Relaxed surfaces of Hg3Mo8Se16 (P-3m1)

Miller indices refer to the conventional cell with roughly a = 6.6 Å, c = 16.0 Å. A slab's termination, or an adsorbate's site, needn't be the most stable one. Unless it was free, the lattice is the bulk crystal's, which may come from another functional.

A (0001) slab (Hg3Mo8Se16), relaxed in r2SCAN+rVV10:
27
Lattice="6.6059 0 0 -3.303 5.7209 0 0 0 27.3112" pbc="T T F"
Se 1.652 0.954 7.29
Se 4.954 0.954 7.29
Se 0 3.814 7.291
Se 3.303 3.814 7.29
Mo 0 0 8.946
Mo 3.303 0.002 8.947
Mo 1.653 2.859 8.947
Mo 4.952 2.859 8.947
Se 1.65 0.953 10.609
Se 4.956 0.953 10.609
Se 0 3.814 10.603
Se 3.303 3.815 10.609
Hg 3.303 0 13.656
Hg -1.651 2.86 13.656
Hg 1.651 2.86 13.656
Se 0 1.906 16.702
Se 3.303 1.907 16.709
Se -1.653 4.768 16.702
Se 1.653 4.768 16.702
Mo 0 0 18.365
Mo -1.649 2.862 18.364
Mo 1.649 2.862 18.364
Mo 0 5.719 18.364
Se 0 1.907 20.021
Se 3.303 1.907 20.02
Se -1.651 4.767 20.021
Se 1.651 4.767 20.021
